Relaxed structures: amorphous Ti59Ba41 oxide

A learned potential made each cell by melting and quenching, and DFT then relaxed it at 0 K.

A cell of the glass, with its volume free (Ba16O62Ti23), relaxed in r2SCAN+rVV10:
101
Lattice="11.5756 0 0 0 11.5756 0 0 0 11.5756" pbc="T T T"
O 1.098 8.337 0.097
O 5.417 1.747 0.425
O 10.994 5.814 0.358
Ti 6.414 3.311 0.535
Ti 7.538 11.343 0.477
O 3.069 10.479 0.749
Ba 2.665 1.47 0.826
Ti 1.054 6.5 0.804
Ti 2.85 8.699 0.868
Ti 9.308 6.519 1.06
Ba 10.879 10.204 1.193
O 8.887 0.783 1.341
Ba 10.369 3.117 1.551
O 7.445 6.503 1.645
Ti 4.918 10.658 1.676
Ba 4.28 5.861 1.907
O 9.935 7.902 1.92
O 4.645 8.89 2.066
O 2.158 7.468 2.163
O 6.806 10.889 2.174
O 0.953 5.068 2.311
O 6.774 3.644 2.375
O 9.367 5.222 2.53
O 1.013 2.204 2.673
O 4.19 0.161 2.866
O 3.331 3.701 2.924
Ti 7.571 5.124 3.075
Ti 8.647 0.431 3.181
Ba 7.393 8.555 3.394
Ti 1.675 3.879 3.467
O 0.594 10.899 3.496
O 9.209 10.406 3.621
O 10.084 1.465 3.667
O 5.998 6.075 3.759
Ba 11.449 6.921 3.892
Ti 0.496 0.984 4.097
O 7.281 1.044 4.325
Ba 4.913 2.328 4.349
Ba 3.103 10.047 4.622
O 7.957 4.808 4.887
O 0.896 2.986 5.031
O 1.759 5.356 5.003
O 2.089 0.791 5.221
O 6.042 9.764 5.208
O 9.243 7.545 5.262
Ti 5.648 5.755 5.566
Ti 6.73 11.356 5.603
O 10.442 5.006 5.661
O 1.435 8.139 5.809
O 11.252 0.759 5.89
O 4.113 6.805 5.916
Ba 10.525 9.88 5.916
Ba 9.223 2.377 6.109
Ti 8.784 6.071 6.101
O 5.389 4.156 6.166
Ti 0.479 4.433 6.19
O 5.266 0.663 6.291
Ti 2.298 6.752 6.469
O 8.275 11.262 6.481
O 6.935 6.529 6.605
Ti 1.174 1.491 6.755
O 1.052 5.706 7.391
O 3.357 10.389 7.35
O 3.081 1.988 7.465
O 0.273 3.041 7.483
Ba 5.356 8.548 7.562
Ti 4.17 0.287 7.782
O 9.277 6.013 7.923
O 0.967 0.431 8.238
O 2.8 7.388 8.346
O 8.545 3.039 8.508
O 10.42 8.729 8.711
O 5.725 11.237 8.687
Ba 6.539 4.633 8.771
O 7.619 8.233 8.847
Ba 8.395 10.633 8.885
O 3.417 4.619 9.022
Ti 3.355 2.779 9.099
Ti 9.188 7.458 9.082
O 10.045 0.848 9.226
Ba 1.464 9.615 9.251
O 5.239 2.498 9.375
O 5.21 6.687 9.376
Ba 0.144 4.816 9.575
O 3.644 0.683 9.719
Ti 3.512 6.385 9.703
Ti 0.203 1.327 9.784
Ti 8.944 2.236 9.986
O 1.769 2.597 10.047
Ti 5.46 0.799 10.217
O 7.512 0.907 10.444
O 10.676 2.754 10.615
O 8.884 6.871 10.815
O 0.576 0.183 11.048
O 2.142 5.757 11.201
O 3.752 7.817 11.158
Ba 6.44 8.009 11.224
O 8.042 3.409 11.275
O 5.704 10.798 11.436
O 5.455 4.647 11.542
O 8.427 9.939 11.56

A cell of the glass, with its volume free (Ba16O62Ti23), relaxed in r2SCAN+rVV10:
101
Lattice="11.5453 0 0 0 11.5453 0 0 0 11.5453" pbc="T T T"
O 8.953 5.088 0.146
O 8.987 7.935 0.106
Ti 11.031 8.052 0.132
Ba 3.119 2.114 0.42
O 6.212 5.647 0.477
O 9.172 1.123 0.581
O 11.056 9.724 0.574
O 5.653 2.764 0.726
Ti 7.875 6.474 0.721
Ba 1.218 5.117 0.853
Ti 3.67 10.304 0.94
O 6.669 8.408 1.141
O 2.196 11.252 1.093
O 3.679 4.723 1.338
Ti 5.405 4.343 1.568
O 11.374 7.14 1.637
O 3.775 8.664 1.683
Ba 11.43 0.567 1.901
O 5.017 10.995 2.1
Ba 7.079 1.181 2.224
O 8.252 6.329 2.375
O 0.88 3.14 2.578
Ti 5.771 9.343 2.569
Ba 9.561 8.768 2.947
O 6.092 4.196 3.239
Ba 10.006 4.537 3.288
Ba 2.035 7.895 3.423
O 0.32 9.943 3.443
O 7.288 10.039 3.452
O 3.252 1.937 3.813
O 9.253 2.028 3.852
Ti 1.96 3.092 4.024
O 5.039 8.609 3.99
Ba 6.604 6.537 4.221
O 2.793 4.738 4.27
O 9.257 6.766 4.569
O 0.485 6.072 4.833
O 9.505 10.83 4.795
O 6.298 0.592 4.931
O 0.212 0.751 4.869
Ba 3.866 11.198 4.944
Ti 9.858 1.086 5.185
Ti 0.181 10.2 5.172
Ti 7.507 10.852 5.234
O 1.87 9.568 5.535
Ba 5.519 3.15 5.655
O 0.974 3.369 5.679
O 10.864 8.615 5.653
Ti 2.05 5.429 5.809
Ti 10.499 6.769 5.783
O 2.884 7.065 5.845
O 9.946 4.691 6.05
O 6.952 5.567 6.506
O 7.073 9.669 6.466
O 8.454 0.596 6.596
Ti 0.765 1.224 6.715
O 2.563 1.155 6.697
O 10.44 2.106 6.708
O 3.237 4.451 7.032
Ti 11.322 3.976 7.069
Ti 2.444 8.494 7.062
O 0.151 11.158 7.161
O 9.424 6.843 7.33
O 7.817 3.251 7.379
Ti 8.471 5.159 7.353
O 0.693 5.528 7.426
O 3.819 9.53 7.412
Ba 5.715 7.597 7.595
O 4.958 1.957 7.846
Ba 9.546 9.428 7.796
Ti 8.787 1.846 7.905
O 0.867 8.553 8.129
Ti 3.25 2.075 8.329
O 0.948 2.507 8.274
O 2.903 7.129 8.434
O 10.128 3.873 8.575
Ti 3.315 5.116 8.764
Ba 5.454 11.115 8.942
O 4.965 5.643 9.118
O 8.167 5.396 9.179
O 7.6 1.28 9.289
Ti 1.114 7.046 9.285
O 10.061 1.2 9.353
O 3.207 0.792 9.525
O 3.466 3.45 9.625
Ti 11.383 2.431 9.842
Ba 6.284 3.578 9.79
O 6.663 8.656 9.783
O 1.969 5.546 10.04
O 10.841 6.671 10.014
Ba 1.331 10.621 9.978
Ti 9.827 5.134 10.091
O 9.095 10.178 10.193
Ti 8.657 0.389 10.619
O 1.269 8.033 10.816
O 3.955 9.939 10.776
O 11.078 3.918 10.882
O 0.738 1.505 10.999
Ba 4.352 7.337 11.103
Ti 7.626 9.286 11.104
O 7.08 11.044 11.393

A cell of the glass, with its volume free (Ba16O62Ti23), relaxed in r2SCAN+rVV10:
101
Lattice="11.5165 0 0 0 11.5165 0 0 0 11.5165" pbc="T T T"
O 6.299 0.851 0.219
O 9.619 5.012 0.163
Ti 5.068 11.002 0.206
Ba 8.753 11.236 0.194
O 3.413 0.36 0.268
Ti 6.863 8.141 0.711
O 3.036 3.799 0.849
O 11.065 0.69 0.889
O 8.389 7.193 1.08
Ba 1.045 10.036 1.126
O 5.643 9.631 1.316
O 10.83 7.75 1.435
O 11.48 3.361 1.588
O 6.404 3.871 1.666
O 4.619 2.114 1.79
O 4.314 5.94 1.824
O 8.561 2.033 1.851
Ti 10.488 1.949 2.026
Ti 6.571 2.033 1.98
Ti 4.436 4.195 2.126
Ba 1.128 5.661 2.245
O 8.344 9.603 2.358
Ba 8.654 4.736 2.604
Ba 2.146 1.704 2.712
Ti 9.634 8.261 2.668
O 1.92 8.153 2.813
O 6.646 0.076 2.861
O 6.411 7.853 2.917
Ti 6.556 9.622 3.237
O 3.496 4.102 3.64
O 10.832 9.37 3.593
O 11.041 1.479 3.659
O 6.322 2.313 3.839
O 1.792 10.705 3.75
O 9.479 6.9 3.884
O 11.182 4.652 4.101
Ba 4.038 7.155 4.1
Ti 1.077 8.86 4.169
Ti 5.579 0.63 4.327
O 4.978 10.196 4.314
O 3.793 1.041 4.585
Ba 9.273 11.406 4.691
O 0.552 7.128 4.854
O 7.307 9.555 5.034
Ti 10.729 5.958 5.169
Ti 2.825 11.012 5.29
O 8.811 4.749 5.546
Ba 7.499 7.034 5.571
O 2.381 9.033 5.568
Ba 0.534 2.651 5.869
Ba 4.86 3.323 5.861
O 6.261 0.39 5.978
O 5.396 5.729 6.033
Ti 5.8 9.918 6.243
O 1.718 0.375 6.256
O 5.078 8.246 6.306
O 9.429 2.026 6.573
O 0.003 5.072 6.812
O 9.733 7.09 6.82
Ti 8.632 3.656 6.966
O 2.564 3.99 6.999
O 3.982 10.469 6.959
O 10.324 10.973 7.026
O 2.999 6.781 7.065
Ti 3.141 8.743 7.31
O 7.016 3.376 7.607
Ti 1.735 5.503 7.596
Ti 4.972 6.492 7.59
O 6.624 9.762 7.94
Ti 10.057 0.924 7.977
O 3.987 2.029 7.978
Ti 10.343 6.104 8.145
O 6.633 7.103 8.361
O 1.784 9.118 8.368
O 0.055 1.698 8.542
O 9.46 4.422 8.455
O 0.493 6.854 8.467
Ba 9.201 9.237 8.462
Ba 6.283 0.955 8.671
O 4.66 5.057 8.682
Ba 2.196 0.166 8.835
O 4.32 8.076 8.824
Ti 3.487 3.461 8.881
O 8.838 0.483 9.238
O 2.038 4.841 9.27
Ti 6.003 8.63 9.411
O 9.473 6.881 9.642
Ti 0.857 8.166 9.9
Ba 7.181 4.946 9.99
O 5.096 10.347 10.074
O 2.499 2.411 10.18
O 4.945 3.074 10.322
O 11.1 9.296 10.379
Ba 0.068 3.519 10.485
O 7.445 9.139 10.726
Ba 3.468 6.36 10.973
O 0.359 6.464 11.011
O 5.881 7.244 11.021
O 2.19 8.547 10.987
Ti 10.085 6.684 11.415
Ti 3.826 2.312 11.486

A cell of the glass, with its volume free (Ba16O62Ti23), relaxed in r2SCAN+rVV10:
101
Lattice="11.6496 0 0 0 11.6496 0 0 0 11.6496" pbc="T T T"
Ti 11.176 3.846 0.075
O 0.895 11.552 0.135
O 5.778 7.388 0.204
O 9.459 4.369 0.321
O 2.844 7.636 0.414
O 3.291 11.152 0.4
O 9.557 0.595 0.528
O 0.797 4.927 0.75
Ti 11.238 1.01 0.87
O 6.223 3.835 0.897
Ba 8.311 7.408 0.954
Ba 4.484 1.696 1.063
O 6.794 0.521 1.293
Ba 4.047 5.554 1.364
Ba 4.722 9.319 1.431
Ti 8.069 10.993 1.429
Ba 0.493 7.555 1.609
O 11.307 2.784 1.793
Ti 1.873 11.121 1.884
Ba 8.2 2.699 2.136
O 2.815 3.336 2.228
O 7.233 9.554 2.174
O 2.009 9.453 2.448
O 0.08 0.082 2.534
Ti 1.201 3.96 2.485
O 10.394 9.087 2.807
O 9.034 0.006 3.032
O 2.979 0.321 2.969
O 1.526 5.699 3.122
O 8.682 6.369 3.259
O 4.61 7.353 3.314
Ti 10.431 10.611 3.627
O 0.927 3.562 4.272
O 8.354 3.657 4.548
Ba 7.093 8.67 4.454
Ti 8.344 5.471 4.699
O 6.352 5.571 4.828
Ti 4.742 6.425 4.845
Ba 3.061 2.072 4.946
Ba 2.692 9.414 4.935
O 5.792 1.865 5.041
Ba 10.553 2.286 5.035
Ti 1.606 5.373 5.045
O 0.137 10.67 5.092
O 3.435 5.066 5.221
O 9.281 9.99 5.202
O 1.512 7.101 5.387
O 10.189 5.305 5.578
Ba 10.785 7.962 5.79
O 4.156 11.322 6.011
Ti 5.732 0.488 6.126
O 8.153 6.894 6.074
O 4.666 7.736 6.063
O 6.953 10.682 6.173
O 1.028 1.21 6.481
O 0.94 4.678 6.769
Ti 0.197 11.345 6.817
Ba 6.878 3.597 6.916
Ti 8.664 10.444 6.871
O 10.043 0.111 7.079
Ti 10.741 4.879 7.228
O 10.27 3.163 7.472
O 0.579 9.562 7.51
O 8.879 8.792 7.657
O 5.935 1.278 7.775
O 3.724 2.905 7.898
Ba 3.541 5.561 7.948
Ti 7.856 6.922 7.864
O 11.237 6.688 8.009
O 6.28 6.085 8.052
Ba 5.139 9.644 8.121
O 8.942 5.462 8.229
Ba 1.148 2.688 8.672
O 7.842 10.873 8.743
Ti 4.472 1.703 9.009
O 0.851 0.008 9.052
O 3.973 11.562 9.186
Ti 0.455 9.856 9.303
O 7.171 8.099 9.402
Ba 9.348 1.225 9.511
O 4.227 7.657 9.518
O 1.824 6.19 9.742
Ti 11.56 6.54 9.718
Ti 8.537 9.518 9.681
O 10.313 10.039 9.655
O 7.999 3.45 9.832
O 2.346 9.67 9.847
O 11.049 4.618 9.866
Ti 9.04 5.013 10.147
Ti 5.828 6.843 10.18
O 5.558 2.387 10.306
O 2.897 1.747 10.392
O 4.955 5.13 10.359
Ti 2.501 7.831 10.371
Ti 2.511 11.602 10.422
O 9.862 6.792 10.542
O 0.507 8.196 10.462
O 7.42 5.729 10.681
Ti 6.373 3.983 10.787
O 11.414 2.181 10.963
O 8.223 9.917 11.418

A cell of the glass, with its volume free (Ba16O62Ti23), relaxed in r2SCAN+rVV10:
101
Lattice="11.5498 0 0 0 11.5498 0 0 0 11.5498" pbc="T T T"
O 4.225 2.713 0.023
O 6.818 1.159 0.12
O 10.396 7.683 0.178
Ti 4.137 4.625 0.586
Ba 2.575 10.558 0.644
O 2.716 8.049 0.816
Ba 10.647 0.242 1.152
O 1.878 1.393 1.301
Ba 7.534 3.527 1.342
Ti 8.773 7.682 1.391
O 4.507 0.654 1.535
O 2.318 3.887 1.51
O 9.323 5.891 1.485
Ti 4.368 7.791 1.452
Ti 3.43 2.111 1.815
O 6.781 7.807 1.845
O 3.89 5.962 1.888
Ba 1.189 6.507 2.002
O 9.309 9.369 1.97
Ba 6.892 10.744 1.959
O 8.657 1.156 2.255
O 4.898 3.657 2.398
O 4.376 9.446 2.351
O 0.419 10.089 2.707
O 11.247 2.352 2.997
Ti 1.248 3.18 2.952
Ti 10.618 9.104 3.407
Ti 4.874 5.186 3.509
Ti 6.874 7.471 3.621
O 8.655 7.512 3.572
O 2.673 2.204 3.694
O 6.666 5.569 3.691
O 4.75 7.265 3.654
O 11.373 7.544 3.916
Ti 8.516 1.552 3.99
O 8.005 3.251 4.027
O 1.004 4.644 3.955
Ba 9.979 5.205 4.027
Ti 4.556 9.105 4.221
O 7.101 0.485 4.346
O 6.367 9.226 4.305
Ba 0.866 0.204 4.748
O 3.661 10.62 4.824
O 10.274 9.923 4.96
Ba 4.901 1.476 5.071
O 4.504 4.477 5.083
O 9.72 1.182 5.41
O 3.931 8.372 5.923
Ba 7.119 4.551 6.077
Ba 7.925 10.419 6.228
Ba 2.113 4.175 6.3
O 9.867 3.988 6.358
O 6.677 7.438 6.595
Ba 11.348 8.195 6.58
Ti 3.346 10.146 6.733
Ti 10.231 2.249 6.819
O 1.568 10.049 6.753
O 0.392 1.852 6.851
O 9.116 6.33 6.858
O 3.308 0.527 7.018
O 6.579 2.178 7.062
O 5.407 10.37 7.175
O 0.44 5.807 7.444
Ti 4.924 7.818 7.433
Ti 10.385 5.242 7.859
O 4.188 6.323 7.923
Ti 7.935 7.266 7.971
O 9.164 1.411 8.172
O 9.017 8.701 8.296
O 2.954 3.009 8.449
O 3.762 9.098 8.417
Ti 3.398 1.306 8.647
Ti 7.199 1.446 8.553
O 10.68 3.593 8.722
Ba 0.044 11.321 8.782
O 7.167 11.142 8.882
O 6.252 8.344 8.994
Ti 5.644 10.126 9.01
Ba 5.215 4.153 9.116
O 7.086 5.992 9.058
O 0.127 8.689 9.237
O 5.188 1.456 9.285
O 9.882 6.264 9.402
O 7.614 2.823 9.678
Ba 2.269 7.259 9.732
O 2.287 0.602 9.853
Ti 9.54 2.711 9.867
Ti 10.066 8.619 10.033
O 10.683 1.558 10.541
Ti 6.458 6.929 10.617
O 9.987 10.25 10.584
Ba 1.345 3.135 10.659
O 3.261 5.104 10.711
O 4.924 10.76 10.658
O 7.994 7.682 11.145
Ti 5.196 1.005 11.228
O 9.525 3.986 11.202
Ti 10.205 5.758 11.213
O 0.365 5.486 11.292
O 5.022 7.846 11.282
O 5.885 5.284 11.493

A cell of the glass, with its volume free (Ba16O62Ti23), relaxed in r2SCAN+rVV10:
101
Lattice="11.6104 0 0 0 11.6104 0 0 0 11.6104" pbc="T T T"
Ba 4.393 6.381 0.02
O 10.458 4.201 0.093
O 0.445 11.366 0.075
O 4.936 0.042 0.274
Ba 0.576 8.692 0.344
Ti 4.136 10.035 0.382
O 2.139 1.81 0.673
O 1.604 4.89 0.675
Ti 2.892 3.485 0.763
Ba 9.198 6.711 0.799
O 7.737 2.756 1.025
O 5.419 9.087 1.334
O 8.907 9.289 1.322
O 6.869 6.72 1.646
O 10.106 2.045 1.726
O 4.401 3.369 1.741
O 7.548 0.007 1.856
O 3.034 10.498 1.973
Ti 8.476 1.511 2.368
O 11.127 7.201 2.422
O 4.407 6.87 2.512
Ba 0.509 0.767 2.642
Ba 5.032 0.875 2.741
Ti 6.06 7.881 2.665
Ba 11.425 4.605 2.755
Ti 8.582 10.096 2.834
Ba 6.387 4.464 2.902
O 1.959 8.088 2.923
O 1.66 2.962 3.483
O 9.272 0.242 3.644
O 7.122 9.259 3.616
Ti 2.706 9.701 3.592
Ti 0.045 8.356 3.715
O 7.596 2.255 3.812
O 9.022 4.993 3.777
Ti 3.185 6.829 3.83
O 10.011 9.268 3.759
O 1.854 5.604 3.99
O 1.028 10.147 4.076
O 6.28 6.931 4.398
O 4.239 5.249 4.635
O 3.672 11.108 4.625
Ti 2.561 3.932 4.707
O 3.605 8.385 4.806
O 3.849 2.465 5.109
Ti 8.387 0.934 5.198
Ti 8.82 4.052 5.261
O 0.019 7.687 5.338
O 9.621 2.346 5.403
Ba 8.893 7.562 5.403
O 6.594 0.586 5.612
O 7.042 4.581 5.747
Ti 5.686 5.794 5.735
Ti 3.341 0.892 5.814
O 9.055 10.842 5.976
Ba 5.554 9.652 6.068
O 1.651 4.013 6.234
O 1.678 0.905 6.38
O 9.816 4.86 6.49
Ba 0.829 10.088 6.847
O 6.292 7.156 7.084
O 4.488 5.34 7.184
O 4.451 0.605 7.272
O 8.244 1.301 7.391
Ba 11.337 2.483 7.397
Ti 6.268 1.325 7.483
Ba 0.644 6.344 7.544
Ti 8.941 11.241 7.69
O 9.964 7.603 7.82
O 5.913 2.903 8.037
O 3.482 9.989 8.028
Ba 3.223 3.355 8.248
O 10.641 11.428 8.246
Ti 5.12 6.497 8.387
O 8.123 9.784 8.45
Ba 8.282 5.293 8.606
O 1.25 8.661 9.009
O 6.154 0.307 9.067
O 3.566 7.145 9.072
O 0.704 4.294 9.232
Ti 9.361 8.561 9.185
Ti 4.319 11.256 9.181
Ti 2.919 8.84 9.514
O 0.667 1.192 9.623
O 3.504 1.264 9.723
O 5.914 5.594 9.658
O 8.398 3.322 10.11
O 8.335 7.528 10.147
O 4.941 9.677 10.129
O 10.296 9.763 10.314
Ti 10.883 11.55 10.279
O 2.727 10.687 10.466
O 11.36 6.585 10.603
Ba 5.87 2.541 10.723
Ti 1.98 0.751 10.766
O 9.494 0.939 10.809
O 3.607 3.868 10.812
Ti 0.332 4.951 10.858
Ba 7.333 10.367 11.129
O 3.012 8.44 11.407
Ti 9.264 2.744 11.518
